Relaxed structures from a DFT study of the etch step (*N)2SiF2 + HF(g) + HF(g) → (*N)SiF3 + *NH + HF(g) (HF breaking the Si-N back bond, with a second HF as the proton's relay; once the site has reacted with 1 HF) on amorphous Si3N4 with 4.3 NH2 and 4.3 NH per nm²

They can include metastable forms, forms that only their symmetry keeps from distorting, and reference structures, such as a clean host or a free molecule. Many lattices were held, and may come from another functional. Learned potentials proposed many of the starting structures, and made any amorphous part.

A slab (4 F, 29 H, 45 N and 31 Si atoms), relaxed in r2SCAN+rVV10 with the first 39 atoms held:
109
Lattice="10.7284 0 0 0.5929 10.8538 0 0 0 25" pbc="T T F"
H 2.188 4.547 6
H 5.754 2.33 6.18
H 10.494 4.261 6.169
H 3.997 7.335 6.398
H 6.981 8.052 6.418
H 3.483 2.948 6.589
H 6.258 10.457 6.727
H 5.228 4.859 6.786
Si 1.007 4.577 6.898
H 1.956 8.568 7.009
H 10.335 1.802 7.179
N 3.734 6.919 7.282
Si 5.192 1.868 7.478
N 3.711 2.662 7.536
N 8.811 6.255 7.483
H 2.967 10.382 7.474
N 5.474 0.144 7.553
H 8.732 0.884 7.606
H 11.187 8.916 7.608
N 0.959 6.191 7.706
Si 7.428 7.49 7.714
N 8.138 0.096 7.828
Si 4.791 5.75 7.882
Si 2.231 7.385 7.867
N 10.335 8.554 8.019
N 1.193 3.546 8.275
Si 10.277 6.88 8.401
N 3.258 10.443 8.433
Si 10.619 2.415 8.501
N 6.178 6.616 8.522
Si 6.697 0.455 8.707
N 6.376 2.136 8.839
Si 2.889 3.427 8.774
Si 9.291 9.658 8.783
Si 8.696 4.95 8.914
N 7.897 8.588 8.904
N 9.094 3.269 8.985
N 3.942 4.813 9.137
N 2.371 7.853 9.543
N 0.537 1.134 9.546
Si 2.255 0.788 9.622
Si 3.5 9.258 9.629
Si 7.492 3.028 9.839
N 9.809 5.973 9.777
N 7.279 4.741 9.897
N 3.01 2.288 10.047
N 4.995 8.623 10.001
Si 6.652 8.919 10.051
Si 6.452 6.214 10.219
N 7.113 10.532 10.346
N 9.651 10.521 10.314
Si 3.971 5.114 10.815
N 3.445 10.56 10.799
Si 10.532 0.266 10.893
H 0.241 3.708 10.895
Si 1.986 7.099 11.129
N 7.072 7.593 11.102
N 5.048 6.298 11.251
N 7.756 2.412 11.439
N 2.383 5.381 11.405
Si 10.052 5.747 11.439
Si 8.437 10.329 11.517
Si 3.698 2.451 11.625
N 4.675 3.789 11.559
N 10.337 4.049 11.614
Si 4.716 7.958 11.627
N 0.974 9.692 11.612
N 0.398 7.059 11.734
N 3.052 8.034 12.146
N 4.765 1.259 12.219
N 10.526 1.404 12.224
Si 9.372 2.747 12.245
Si 4.386 10.711 12.262
H 5.184 3.987 12.422
Si 10.656 8.57 12.426
N 8.98 8.86 12.376
Si 6.463 1.755 12.547
N 8.781 6.035 12.541
Si 7.946 7.503 12.559
N 5.279 9.291 12.591
N 2.388 2.776 12.825
N 7.404 0.376 12.909
Si 2.2 4.527 12.913
Si 2.145 9.4 12.853
H 8.612 5.31 13.235
N 2.35 0.03 13.288
Si 1.248 1.441 13.268
H 5.796 9.136 13.453
H 7.912 10.672 13.748
N 6.234 2.905 13.78
F 0.972 4.952 13.821
F 3.41 5.009 13.848
N 9.039 3.28 13.856
N 0.877 8.81 13.873
N 7.03 7.632 14.024
H 6.966 3.54 14.059
H 3.213 2.594 14.211
H 6.342 6.91 14.213
H 9.911 3.528 14.321
H 5.473 2.823 14.44
H 8.572 2.604 14.45
H 0.994 8.132 14.614
N 0.668 1.756 14.84
H 7.592 7.76 14.858
H 10.499 1.326 15.025
F 3.701 2.464 15.072
H 1.285 1.532 15.616
H 3.198 1.547 16.306
F 2.739 1.052 16.962

A slab (4 F, 29 H, 45 N and 31 Si atoms), relaxed in r2SCAN+rVV10 with the first 39 atoms held:
109
Lattice="10.7284 0 0 0.5929 10.8538 0 0 0 25" pbc="T T F"
H 2.188 4.547 6
H 5.754 2.33 6.18
H 10.494 4.261 6.169
H 3.997 7.335 6.398
H 6.981 8.052 6.418
H 3.483 2.948 6.589
H 6.258 10.457 6.727
H 5.228 4.859 6.786
Si 1.007 4.577 6.898
H 1.956 8.568 7.009
H 10.335 1.802 7.179
N 3.734 6.919 7.282
Si 5.192 1.868 7.478
N 3.711 2.662 7.536
N 8.811 6.255 7.483
H 2.967 10.382 7.474
N 5.474 0.144 7.553
H 8.732 0.884 7.606
H 11.187 8.916 7.608
N 0.959 6.191 7.706
Si 7.428 7.49 7.714
N 8.138 0.096 7.828
Si 4.791 5.75 7.882
Si 2.231 7.385 7.867
N 10.335 8.554 8.019
N 1.193 3.546 8.275
Si 10.277 6.88 8.401
N 3.258 10.443 8.433
Si 10.619 2.415 8.501
N 6.178 6.616 8.522
Si 6.697 0.455 8.707
N 6.376 2.136 8.839
Si 2.889 3.427 8.774
Si 9.291 9.658 8.783
Si 8.696 4.95 8.914
N 7.897 8.588 8.904
N 9.094 3.269 8.985
N 3.942 4.813 9.137
N 2.371 7.853 9.543
N 0.539 1.136 9.542
Si 2.251 0.779 9.619
Si 3.5 9.249 9.627
Si 7.491 3.031 9.842
N 9.811 5.956 9.769
N 7.28 4.741 9.896
N 2.995 2.287 10.047
N 4.999 8.627 10.001
Si 6.655 8.917 10.051
Si 6.451 6.211 10.215
N 7.114 10.532 10.347
N 9.652 10.535 10.312
Si 3.963 5.108 10.833
N 3.452 10.561 10.795
Si 10.534 0.279 10.884
H 0.329 3.712 11.002
Si 2.008 7.057 11.13
N 7.075 7.591 11.1
N 5.052 6.296 11.241
Si 10.081 5.754 11.432
N 7.759 2.424 11.453
N 4.757 3.774 11.496
N 2.408 5.354 11.486
Si 8.439 10.332 11.514
Si 3.765 2.455 11.559
N 0.392 7.108 11.63
Si 4.722 7.951 11.623
N 0.98 9.725 11.616
N 10.358 4.058 11.654
N 3.058 8.035 12.137
N 4.773 1.254 12.215
N 10.548 1.427 12.218
Si 9.376 2.769 12.258
Si 4.391 10.704 12.253
H 5.223 3.98 12.38
Si 10.663 8.576 12.384
N 8.985 8.869 12.365
N 8.814 6.05 12.541
Si 7.959 7.505 12.549
Si 6.474 1.754 12.559
N 5.282 9.288 12.59
Si 2.15 9.386 12.838
N 7.417 0.377 12.913
N 2.476 2.794 12.868
Si 2.3 4.693 13.233
H 8.654 5.337 13.247
N 2.355 0.024 13.287
Si 1.236 1.406 13.265
H 5.813 9.138 13.444
F 1.004 5.538 13.645
H 3.08 2.583 13.683
F 3.747 5.271 13.673
H 7.914 10.659 13.741
N 6.202 2.87 13.817
N 9.026 3.262 13.877
N 0.881 8.775 13.85
N 7.037 7.626 14.015
H 6.915 3.518 14.119
H 6.326 6.918 14.172
H 8.548 2.568 14.441
H 9.897 3.472 14.362
H 5.462 2.735 14.494
H 1.013 8.02 14.511
N 0.674 1.733 14.84
F 2.19 4.113 14.904
H 7.602 7.698 14.854
H 10.625 1.138 15.104
H 3.197 3.261 15.477
H 1.369 1.718 15.577
F 3.811 2.519 15.626

A slab (4 F, 29 H, 45 N and 31 Si atoms), relaxed in r2SCAN+rVV10 with the first 39 atoms held:
109
Lattice="10.7284 0 0 0.5929 10.8538 0 0 0 25" pbc="T T F"
H 2.188 4.547 6
H 5.754 2.33 6.18
H 10.494 4.261 6.169
H 3.997 7.335 6.398
H 6.981 8.052 6.418
H 3.483 2.948 6.589
H 6.258 10.457 6.727
H 5.228 4.859 6.786
Si 1.007 4.577 6.898
H 1.956 8.568 7.009
H 10.335 1.802 7.179
N 3.734 6.919 7.282
Si 5.192 1.868 7.478
N 3.711 2.662 7.536
N 8.811 6.255 7.483
H 2.967 10.382 7.474
N 5.474 0.144 7.553
H 8.732 0.884 7.606
H 11.187 8.916 7.608
N 0.959 6.191 7.706
Si 7.428 7.49 7.714
N 8.138 0.096 7.828
Si 4.791 5.75 7.882
Si 2.231 7.385 7.867
N 10.335 8.554 8.019
N 1.193 3.546 8.275
Si 10.277 6.88 8.401
N 3.258 10.443 8.433
Si 10.619 2.415 8.501
N 6.178 6.616 8.522
Si 6.697 0.455 8.707
N 6.376 2.136 8.839
Si 2.889 3.427 8.774
Si 9.291 9.658 8.783
Si 8.696 4.95 8.914
N 7.897 8.588 8.904
N 9.094 3.269 8.985
N 3.942 4.813 9.137
N 2.371 7.853 9.543
N 0.537 1.127 9.542
Si 2.256 0.793 9.615
Si 3.5 9.268 9.641
Si 7.497 3.021 9.849
N 9.816 5.975 9.781
N 7.287 4.737 9.904
N 3.012 2.286 10.027
N 4.997 8.626 9.99
Si 6.654 8.921 10.044
Si 6.457 6.204 10.213
N 7.123 10.529 10.342
N 9.66 10.512 10.311
Si 3.988 5.085 10.843
N 3.444 10.578 10.805
Si 10.548 0.24 10.881
H 0.414 3.683 11.148
Si 2.001 7.136 11.113
N 7.063 7.592 11.095
N 5.068 6.278 11.255
Si 10.066 5.716 11.439
N 7.769 2.396 11.453
N 4.731 3.739 11.51
Si 8.445 10.319 11.508
Si 3.73 2.41 11.589
N 10.317 4.026 11.631
N 2.467 5.467 11.557
Si 4.75 7.949 11.608
N 0.983 9.654 11.588
N 0.422 7.027 11.768
N 3.081 8.068 12.097
N 4.808 1.214 12.181
N 10.557 1.358 12.236
Si 9.395 2.705 12.256
Si 4.4 10.685 12.272
H 5.199 3.939 12.393
Si 10.65 8.56 12.417
N 8.979 8.839 12.354
N 8.792 6.027 12.537
Si 7.944 7.49 12.543
Si 6.473 1.717 12.557
N 5.317 9.271 12.578
N 2.447 2.566 12.758
Si 2.148 9.349 12.848
N 7.449 0.358 12.914
H 8.505 5.269 13.146
Si 1.316 1.334 13.223
Si 2.347 5.238 13.271
N 2.965 10.764 13.335
H 5.82 9.116 13.447
H 2.973 2.671 13.637
H 7.944 10.638 13.741
N 6.193 2.805 13.839
N 9.049 3.204 13.88
F 1.076 4.543 13.926
F 3.681 4.643 13.9
N 0.84 8.839 13.871
N 7.039 7.603 14.019
F 2.301 6.569 14.141
H 6.913 3.408 14.205
H 6.341 6.886 14.191
H 9.799 3.752 14.283
H 5.385 2.708 14.44
H 8.699 2.52 14.538
H 0.951 8.144 14.594
H 7.616 7.685 14.848
N 0.984 1.603 14.924
H 0.283 2.3 15.144
H 0.72 0.73 15.373
H 2.399 2.001 15.462
F 3.342 2.282 15.621

A slab (4 F, 29 H, 45 N and 31 Si atoms), relaxed in r2SCAN+rVV10 with the first 39 atoms held:
109
Lattice="10.7284 0 0 0.5929 10.8538 0 0 0 25" pbc="T T F"
H 2.188 4.547 6
H 5.754 2.33 6.18
H 10.494 4.261 6.169
H 3.997 7.335 6.398
H 6.981 8.052 6.418
H 3.483 2.948 6.589
H 6.258 10.457 6.727
H 5.228 4.859 6.786
Si 1.007 4.577 6.898
H 1.956 8.568 7.009
H 10.335 1.802 7.179
N 3.734 6.919 7.282
Si 5.192 1.868 7.478
N 3.711 2.662 7.536
N 8.811 6.255 7.483
H 2.967 10.382 7.474
N 5.474 0.144 7.553
H 8.732 0.884 7.606
H 11.187 8.916 7.608
N 0.959 6.191 7.706
Si 7.428 7.49 7.714
N 8.138 0.096 7.828
Si 4.791 5.75 7.882
Si 2.231 7.385 7.867
N 10.335 8.554 8.019
N 1.193 3.546 8.275
Si 10.277 6.88 8.401
N 3.258 10.443 8.433
Si 10.619 2.415 8.501
N 6.178 6.616 8.522
Si 6.697 0.455 8.707
N 6.376 2.136 8.839
Si 2.889 3.427 8.774
Si 9.291 9.658 8.783
Si 8.696 4.95 8.914
N 7.897 8.588 8.904
N 9.094 3.269 8.985
N 3.942 4.813 9.137
N 2.371 7.853 9.543
Si 2.26 0.786 9.623
N 0.544 1.148 9.559
Si 3.496 9.258 9.621
Si 7.484 3.029 9.847
N 9.803 5.978 9.779
N 7.281 4.745 9.9
N 3.048 2.266 10.014
N 4.992 8.627 9.981
Si 6.648 8.934 10.038
Si 6.447 6.212 10.223
N 7.107 10.54 10.338
N 9.646 10.549 10.302
Si 3.967 5.1 10.812
N 3.435 10.543 10.805
Si 10.524 0.281 10.895
H 0.217 3.695 10.922
Si 1.989 7.083 11.128
N 7.001 7.627 11.141
N 5.039 6.284 11.246
N 2.386 5.378 11.405
Si 10.035 5.745 11.443
N 7.727 2.415 11.453
N 4.683 3.773 11.547
Si 8.434 10.351 11.504
Si 3.679 2.446 11.615
N 10.3 4.044 11.624
Si 4.785 7.959 11.605
N 0.979 9.686 11.57
N 0.4 7.05 11.733
N 4.744 1.255 12.22
N 3.068 8.005 12.188
N 10.49 1.385 12.252
Si 9.34 2.741 12.27
N 8.993 8.872 12.318
Si 4.371 10.711 12.274
H 5.146 4.006 12.422
Si 10.659 8.572 12.393
N 8.751 6.053 12.527
Si 6.43 1.752 12.56
Si 7.95 7.54 12.572
N 5.256 9.294 12.609
N 2.309 2.77 12.674
Si 2.127 9.438 12.832
N 7.378 0.371 12.903
Si 2.175 4.469 12.886
Si 1.261 1.489 13.24
H 8.592 5.338 13.236
N 2.328 0.048 13.287
H 5.844 9.144 13.428
H 3.356 7.483 13.644
H 7.901 10.67 13.745
F 3.407 4.864 13.835
F 0.973 4.95 13.802
N 0.867 8.827 13.845
N 6.177 2.825 13.861
N 8.982 3.282 13.867
H 6.794 3.581 14.115
N 7.128 7.768 14.064
H 5.287 2.872 14.332
H 8.451 2.64 14.445
H 9.853 3.474 14.359
H 6.554 7.022 14.453
F 3.551 7.398 14.628
H 1.001 8.146 14.582
N 0.741 1.908 14.818
H 7.736 8.11 14.799
H 4.619 6.289 15.089
H 10.732 1.324 15.194
F 5.405 5.822 15.353
H 1.482 1.978 15.506

A slab (4 F, 29 H, 45 N and 31 Si atoms), relaxed in r2SCAN+rVV10 with the first 39 atoms held:
109
Lattice="10.7284 0 0 0.5929 10.8538 0 0 0 25" pbc="T T F"
H 2.188 4.547 6
H 5.754 2.33 6.18
H 10.494 4.261 6.169
H 3.997 7.335 6.398
H 6.981 8.052 6.418
H 3.483 2.948 6.589
H 6.258 10.457 6.727
H 5.228 4.859 6.786
Si 1.007 4.577 6.898
H 1.956 8.568 7.009
H 10.335 1.802 7.179
N 3.734 6.919 7.282
Si 5.192 1.868 7.478
N 3.711 2.662 7.536
N 8.811 6.255 7.483
H 2.967 10.382 7.474
N 5.474 0.144 7.553
H 8.732 0.884 7.606
H 11.187 8.916 7.608
N 0.959 6.191 7.706
Si 7.428 7.49 7.714
N 8.138 0.096 7.828
Si 4.791 5.75 7.882
Si 2.231 7.385 7.867
N 10.335 8.554 8.019
N 1.193 3.546 8.275
Si 10.277 6.88 8.401
N 3.258 10.443 8.433
Si 10.619 2.415 8.501
N 6.178 6.616 8.522
Si 6.697 0.455 8.707
N 6.376 2.136 8.839
Si 2.889 3.427 8.774
Si 9.291 9.658 8.783
Si 8.696 4.95 8.914
N 7.897 8.588 8.904
N 9.094 3.269 8.985
N 3.942 4.813 9.137
N 2.371 7.853 9.543
Si 2.252 0.795 9.611
N 0.537 1.15 9.561
Si 3.478 9.261 9.64
N 9.803 5.979 9.777
Si 7.485 3.029 9.85
N 7.281 4.749 9.903
N 3.04 2.274 10.017
N 4.989 8.654 10.013
Si 6.644 8.934 10.026
Si 6.443 6.216 10.226
N 7.113 10.534 10.346
N 9.655 10.538 10.3
Si 3.973 5.093 10.814
N 3.411 10.567 10.799
Si 10.532 0.271 10.905
H 0.249 3.673 10.95
Si 2.016 7.094 11.142
N 5.039 6.282 11.242
N 6.972 7.649 11.166
N 2.407 5.382 11.425
Si 10.06 5.736 11.437
N 7.721 2.405 11.456
N 4.699 3.762 11.542
Si 8.452 10.311 11.498
Si 3.677 2.447 11.615
N 10.3 4.034 11.616
Si 4.767 7.951 11.624
N 0.972 9.684 11.597
N 0.421 7.038 11.73
N 3.083 8.061 12.138
N 4.734 1.23 12.201
N 10.491 1.386 12.259
Si 9.343 2.74 12.267
N 9.007 8.839 12.31
Si 4.306 10.727 12.272
H 5.157 3.995 12.42
Si 10.672 8.548 12.406
Si 6.423 1.719 12.544
N 8.767 6.038 12.51
Si 7.957 7.514 12.571
N 2.332 2.783 12.7
N 5.173 9.278 12.76
N 7.313 0.295 12.883
Si 2.225 4.495 12.924
Si 2.119 9.401 12.863
H 6.145 9.482 12.986
H 8.59 5.318 13.208
N 2.3 0.042 13.298
Si 1.261 1.503 13.253
F 0.996 4.938 13.813
H 8.045 10.727 13.79
N 6.182 2.773 13.86
N 8.976 3.276 13.866
F 3.46 4.909 13.858
N 0.861 8.787 13.866
H 6.82 3.508 14.124
N 7.134 7.722 14.05
H 4.699 8.824 14.065
H 9.852 3.477 14.35
H 6.273 7.259 14.31
H 8.478 2.611 14.447
H 5.311 2.782 14.368
H 1.028 8.083 14.579
N 0.747 1.941 14.825
H 7.706 7.852 14.874
F 4.391 8.456 14.983
H 0.088 1.308 15.261
H 3.174 7.528 15.392
H 1.491 2.139 15.484
F 2.411 7.037 15.667

A slab (4 F, 29 H, 45 N and 31 Si atoms), relaxed in r2SCAN+rVV10 with the first 39 atoms held:
109
Lattice="10.7284 0 0 0.5929 10.8538 0 0 0 25" pbc="T T F"
H 2.188 4.547 6
H 5.754 2.33 6.18
H 10.494 4.261 6.169
H 3.997 7.335 6.398
H 6.981 8.052 6.418
H 3.483 2.948 6.589
H 6.258 10.457 6.727
H 5.228 4.859 6.786
Si 1.007 4.577 6.898
H 1.956 8.568 7.009
H 10.335 1.802 7.179
N 3.734 6.919 7.282
Si 5.192 1.868 7.478
N 3.711 2.662 7.536
N 8.811 6.255 7.483
H 2.967 10.382 7.474
N 5.474 0.144 7.553
H 8.732 0.884 7.606
H 11.187 8.916 7.608
N 0.959 6.191 7.706
Si 7.428 7.49 7.714
N 8.138 0.096 7.828
Si 4.791 5.75 7.882
Si 2.231 7.385 7.867
N 10.335 8.554 8.019
N 1.193 3.546 8.275
Si 10.277 6.88 8.401
N 3.258 10.443 8.433
Si 10.619 2.415 8.501
N 6.178 6.616 8.522
Si 6.697 0.455 8.707
N 6.376 2.136 8.839
Si 2.889 3.427 8.774
Si 9.291 9.658 8.783
Si 8.696 4.95 8.914
N 7.897 8.588 8.904
N 9.094 3.269 8.985
N 3.942 4.813 9.137
N 2.371 7.853 9.543
Si 2.256 0.788 9.621
N 0.539 1.145 9.562
Si 3.495 9.26 9.622
Si 7.486 3.027 9.848
N 9.805 5.976 9.781
N 7.281 4.744 9.903
N 3.046 2.268 10.014
N 4.992 8.63 9.979
Si 6.649 8.931 10.039
Si 6.447 6.213 10.219
N 7.111 10.537 10.34
N 9.649 10.532 10.311
Si 3.971 5.105 10.813
N 3.431 10.548 10.802
Si 10.527 0.272 10.904
H 10.927 3.697 10.9
Si 1.987 7.095 11.129
N 7.02 7.616 11.125
N 5.039 6.293 11.245
N 2.387 5.386 11.402
Si 10.038 5.748 11.447
N 7.734 2.412 11.454
Si 8.434 10.334 11.512
Si 3.683 2.45 11.612
N 4.68 3.781 11.553
N 10.306 4.045 11.626
Si 4.761 7.964 11.602
N 0.974 9.681 11.592
N 0.401 7.051 11.736
N 4.747 1.257 12.212
N 3.067 8.016 12.177
N 10.501 1.381 12.259
Si 9.352 2.732 12.271
N 8.983 8.856 12.348
Si 4.37 10.715 12.265
H 5.164 3.977 12.429
Si 10.655 8.565 12.415
Si 6.436 1.743 12.556
N 8.773 6.057 12.552
Si 7.928 7.522 12.572
N 5.272 9.302 12.584
N 2.312 2.776 12.67
Si 2.132 9.425 12.845
N 7.381 0.362 12.908
Si 2.147 4.47 12.859
H 8.555 5.313 13.212
N 2.334 0.04 13.288
Si 1.275 1.487 13.252
H 5.814 9.175 13.435
H 7.892 10.651 13.743
N 6.173 2.855 13.822
F 0.964 4.951 13.8
H 3.532 7.471 13.772
N 9.003 3.257 13.88
F 3.374 4.895 13.853
N 0.875 8.812 13.862
N 7.034 7.688 14.036
H 6.9 3.465 14.165
H 6.175 7.175 14.211
H 9.883 3.483 14.344
H 8.56 2.549 14.456
H 5.418 2.71 14.48
H 1.004 8.135 14.602
F 3.912 7.433 14.655
N 0.797 1.937 14.832
H 7.593 7.679 14.88
H 3.602 3.866 15.121
H 0.122 1.326 15.277
H 1.578 2.084 15.464
F 3.721 3.13 15.696

A slab (4 F, 29 H, 45 N and 31 Si atoms), relaxed in r2SCAN+rVV10 with the first 39 atoms held:
109
Lattice="10.7284 0 0 0.5929 10.8538 0 0 0 25" pbc="T T F"
H 2.188 4.547 6
H 5.754 2.33 6.18
H 10.494 4.261 6.169
H 3.997 7.335 6.398
H 6.981 8.052 6.418
H 3.483 2.948 6.589
H 6.258 10.457 6.727
H 5.228 4.859 6.786
Si 1.007 4.577 6.898
H 1.956 8.568 7.009
H 10.335 1.802 7.179
N 3.734 6.919 7.282
Si 5.192 1.868 7.478
N 3.711 2.662 7.536
N 8.811 6.255 7.483
H 2.967 10.382 7.474
N 5.474 0.144 7.553
H 8.732 0.884 7.606
H 11.187 8.916 7.608
N 0.959 6.191 7.706
Si 7.428 7.49 7.714
N 8.138 0.096 7.828
Si 4.791 5.75 7.882
Si 2.231 7.385 7.867
N 10.335 8.554 8.019
N 1.193 3.546 8.275
Si 10.277 6.88 8.401
N 3.258 10.443 8.433
Si 10.619 2.415 8.501
N 6.178 6.616 8.522
Si 6.697 0.455 8.707
N 6.376 2.136 8.839
Si 2.889 3.427 8.774
Si 9.291 9.658 8.783
Si 8.696 4.95 8.914
N 7.897 8.588 8.904
N 9.094 3.269 8.985
N 3.942 4.813 9.137
N 2.371 7.853 9.543
Si 2.251 0.792 9.615
N 0.535 1.142 9.558
Si 3.494 9.26 9.636
Si 7.488 3.03 9.841
N 9.811 5.97 9.779
N 7.278 4.743 9.898
N 3.035 2.275 10.022
N 4.994 8.651 10.043
Si 6.657 8.915 10.049
Si 6.45 6.216 10.221
N 7.11 10.53 10.348
N 9.649 10.525 10.315
Si 3.97 5.115 10.811
N 3.417 10.561 10.801
Si 10.528 0.266 10.905
H 0.213 3.7 10.905
Si 1.981 7.103 11.137
N 7.067 7.596 11.098
N 5.04 6.3 11.241
N 7.739 2.416 11.448
N 2.383 5.387 11.405
Si 10.037 5.749 11.446
Si 8.434 10.325 11.517
Si 3.686 2.45 11.614
N 4.67 3.788 11.56
N 10.322 4.046 11.633
N 0.961 9.683 11.617
N 0.391 7.056 11.744
Si 4.728 7.954 11.653
N 4.752 1.249 12.199
N 3.051 8.026 12.17
Si 4.371 10.706 12.25
N 10.513 1.389 12.251
Si 9.358 2.735 12.262
H 5.173 3.998 12.42
Si 10.637 8.566 12.435
N 8.959 8.853 12.369
Si 6.443 1.738 12.542
N 8.769 6.033 12.549
Si 7.914 7.494 12.577
N 2.336 2.776 12.711
N 5.282 9.287 12.654
N 7.408 0.379 12.909
Si 2.158 4.475 12.865
Si 2.13 9.4 12.859
Si 1.279 1.472 13.248
H 8.56 5.269 13.188
N 2.345 0.025 13.294
H 5.216 9.128 13.658
H 7.883 10.657 13.732
N 6.171 2.838 13.821
F 0.983 4.947 13.823
N 8.994 3.254 13.873
F 3.386 4.963 13.859
N 0.863 8.81 13.883
N 6.994 7.388 14.021
H 6.867 3.484 14.159
H 9.867 3.48 14.348
H 8.543 2.541 14.436
H 5.339 2.779 14.386
H 6.646 8.18 14.537
H 0.99 8.115 14.607
H 7.304 6.678 14.671
N 0.752 1.869 14.834
H 3.312 6.241 14.778
H 10.744 1.268 15.184
F 3.21 6.937 15.422
H 1.495 1.89 15.523
H 4.263 8.127 15.552
F 4.856 8.864 15.607

A slab (3 F, 28 H, 45 N and 31 Si atoms), relaxed in r2SCAN+rVV10 with the first 39 atoms held:
107
Lattice="10.7284 0 0 0.5929 10.8538 0 0 0 25" pbc="T T F"
H 2.188 4.547 6
H 5.754 2.33 6.18
H 10.494 4.261 6.169
H 3.997 7.335 6.398
H 6.981 8.052 6.418
H 3.483 2.948 6.589
H 6.258 10.457 6.727
H 5.228 4.859 6.786
Si 1.007 4.577 6.898
H 1.956 8.568 7.009
H 10.335 1.802 7.179
N 3.734 6.919 7.282
Si 5.192 1.868 7.478
N 3.711 2.662 7.536
N 8.811 6.255 7.483
H 2.967 10.382 7.474
N 5.474 0.144 7.553
H 8.732 0.884 7.606
H 11.187 8.916 7.608
N 0.959 6.191 7.706
Si 7.428 7.49 7.714
N 8.138 0.096 7.828
Si 4.791 5.75 7.882
Si 2.231 7.385 7.867
N 10.335 8.554 8.019
N 1.193 3.546 8.275
Si 10.277 6.88 8.401
N 3.258 10.443 8.433
Si 10.619 2.415 8.501
N 6.178 6.616 8.522
Si 6.697 0.455 8.707
N 6.376 2.136 8.839
Si 2.889 3.427 8.774
Si 9.291 9.658 8.783
Si 8.696 4.95 8.914
N 7.897 8.588 8.904
N 9.094 3.269 8.985
N 3.942 4.813 9.137
N 2.371 7.853 9.543
N 0.535 1.123 9.54
Si 2.253 0.794 9.615
Si 3.501 9.269 9.642
Si 7.498 3.021 9.842
N 9.813 5.977 9.782
N 7.284 4.735 9.9
N 3.005 2.289 10.033
N 4.998 8.624 9.988
Si 6.655 8.921 10.045
Si 6.462 6.204 10.212
N 7.122 10.53 10.344
N 9.661 10.5 10.31
Si 3.988 5.089 10.844
N 3.445 10.581 10.805
Si 10.545 0.236 10.882
Si 2.002 7.147 11.11
N 7.07 7.591 11.094
H 0.422 3.669 11.153
N 5.075 6.276 11.257
N 7.762 2.392 11.442
Si 10.07 5.707 11.438
N 4.7 3.738 11.53
Si 8.446 10.316 11.509
Si 3.699 2.408 11.609
N 10.317 4.016 11.618
N 2.479 5.485 11.566
Si 4.752 7.949 11.607
N 0.988 9.653 11.596
N 0.426 7.022 11.767
N 3.085 8.076 12.091
N 4.794 1.222 12.204
N 10.53 1.345 12.23
Si 9.388 2.704 12.251
Si 4.392 10.682 12.276
H 5.196 3.941 12.395
Si 10.652 8.555 12.418
N 8.981 8.838 12.358
Si 6.469 1.716 12.537
N 8.791 6.017 12.533
Si 7.952 7.483 12.541
N 5.321 9.272 12.574
N 2.396 2.54 12.761
N 7.435 0.356 12.911
Si 2.15 9.348 12.863
H 8.604 5.292 13.22
Si 1.263 1.313 13.256
Si 2.346 5.298 13.278
H 5.843 9.122 13.433
N 2.974 10.76 13.351
H 2.877 2.735 13.641
H 7.929 10.637 13.737
N 6.231 2.829 13.813
N 9.042 3.19 13.879
F 3.612 4.577 13.944
F 1.03 4.677 13.887
N 0.841 8.819 13.871
N 7.045 7.604 14.019
H 6.95 3.463 14.128
F 2.424 6.612 14.171
H 6.333 6.899 14.181
H 9.909 3.458 14.339
H 5.412 2.804 14.396
H 8.596 2.485 14.454
H 0.947 8.131 14.602
H 7.628 7.657 14.847
N 0.74 1.631 14.862
H 10.552 1.257 15.074
H 1.383 1.289 15.566
